Relaxed crystal structures

HgZn2Si3As6 (I212121), relaxed in r2SCAN:
{"group": "I2_12_12_1", "cell": {"a": 17.117, "b": 5.702, "c": 10.974}, "sites": [["Hg", "4c", 0, 0.25, 0.1176], ["Zn", "8d", 0.1664, 0.2524, 0.8724], ["Si", "4c", 0, 0.25, 0.6267], ["Si", "8d", 0.1703, 0.2527, 0.3757], ["As", "4a", 0.9045, 0, 0.25], ["As", "4a", 0.5771, 0, 0.25], ["As", "4a", 0.2467, 0, 0.25], ["As", "8d", 0.0889, 0.9692, 0.9926], ["As", "4b", 0.25, 0.5066, 0]]}

HgZn3Si4As8 (P2221), relaxed in r2SCAN:
{"group": "P222_1", "cell": {"a": 11.36, "b": 10.97, "c": 5.675}, "sites": [["Hg", "2c", 0, 0.1309, 0.25], ["Zn", "4e", 0.2514, 0.3777, 0.2527], ["Zn", "2d", 0.5, 0.1261, 0.25], ["Si", "2c", 0, 0.6237, 0.25], ["Si", "4e", 0.2572, 0.8739, 0.2519], ["Si", "2d", 0.5, 0.6239, 0.25], ["As", "2a", 0.8548, 0, 0], ["As", "2b", 0.8837, 0.5, 0], ["As", "4e", 0.1338, 0.2569, 0.9707], ["As", "2a", 0.3721, 0, 0], ["As", "2b", 0.3825, 0.5, 0], ["As", "4e", 0.3777, 0.252, 0.5112]]}

Hg3Zn7Si10As20 (C2), relaxed in r2SCAN:
{"group": "I2", "cell": {"a": 5.689, "b": 10.981, "c": 28.444, "beta": 90.03}, "sites": [["Hg", "2a", 0, 0, 0], ["Hg", "4c", 0.0053, 0.7397, 0.1026], ["Zn", "2b", 0.5, 0.247, 0], ["Zn", "4c", 0.499, 0.4883, 0.0996], ["Zn", "4c", -0.0011, -0.0047, 0.2024], ["Zn", "4c", 0.501, 0.2442, 0.1986], ["Si", "2a", 0, 0.4896, 0], ["Si", "2b", 0.5, 0.7416, 0], ["Si", "4c", 0.5009, -0.0044, 0.1022], ["Si", "4c", 0.0011, 0.2448, 0.1016], ["Si", "4c", -0.002, 0.4928, 0.2014], ["Si", "4c", 0.5001, 0.7427, 0.2017], ["As", "4c", 0.265, 0.1274, 0.0565], ["As", "4c", 0.7156, 0.868, 0.0512], ["As", "4c", 0.2593, 0.6109, 0.045], ["As", "4c", 0.7681, 0.3662, 0.0505], ["As", "4c", 0.7568, 0.1178, 0.1482], ["As", "4c", 0.2748, 0.8758, 0.1544], ["As", "4c", 0.7321, 0.609, 0.1559], ["As", "4c", 0.2327, 0.3706, 0.1507], ["As", "4c", 0.2566, 0.1211, 0.2521], ["As", "4c", 0.7391, 0.8662, 0.2506]]}

HgZn2Si3As6 (C2), relaxed in r2SCAN:
{"group": "I2", "cell": {"a": 17.098, "b": 5.704, "c": 10.97, "beta": 89.95}, "sites": [["Hg", "4c", 0.0856, 0.003, 0.8727], ["Zn", "4c", 0.0814, 0.4974, 0.6202], ["Zn", "4c", 0.2532, -0.0039, 0.1276], ["Si", "4c", 0.0854, 0.4981, 0.1275], ["Si", "4c", 0.0846, -0.0009, 0.3766], ["Si", "4c", 0.2487, -0.0032, 0.6244], ["As", "2a", 0, 0.7097, 0], ["As", "2b", 0.5, 0.2678, 0], ["As", "4c", 0.0094, 0.2602, 0.2578], ["As", "4c", 0.1619, 0.754, 0.249], ["As", "4c", 0.1726, 0.272, 0.0088], ["As", "4c", 0.1747, 0.728, 0.7413], ["As", "4c", 0.166, 0.2343, 0.5012]]}

HgZn2Si3As6 (Fdd2), relaxed in r2SCAN:
{"group": "Fdd2", "cell": {"a": 8.059, "b": 24.179, "c": 10.975}, "sites": [["Hg", "8a", 0, 0, 0], ["Zn", "16b", 0.0025, 0.3357, -0.0037], ["Si", "8a", 0, 0, 0.4959], ["Si", "16b", -0.0015, 0.3319, 0.4982], ["As", "16b", 0.0083, 0.0911, 0.1296], ["As", "16b", 0.0081, 0.4199, 0.1222], ["As", "16b", 0.0171, 0.7501, 0.1155]]}

HgZn2Si3As6 (Pna21), relaxed in r2SCAN:
{"group": "Pna2_1", "cell": {"a": 20.415, "b": 8.009, "c": 6.548}, "sites": [["Zn", "4a", 0.0318, 0.6185, 0.0007], ["Hg", "4a", 0.3647, 0.6272, 0.0063], ["Zn", "4a", 0.6946, 0.6272, 0], ["Si", "4a", 0.0234, 0.1289, -0.0021], ["Si", "4a", 0.3575, 0.1259, -0.0033], ["Si", "4a", 0.6925, 0.1247, -0.0015], ["As", "4a", 0.0157, 0.1225, 0.3595], ["As", "4a", 0.3565, 0.1174, 0.3618], ["As", "4a", 0.6947, 0.1089, 0.3605], ["As", "4a", 0.032, 0.6284, 0.3781], ["As", "4a", 0.365, 0.6315, 0.4043], ["As", "4a", 0.699, 0.6383, 0.3749]]}
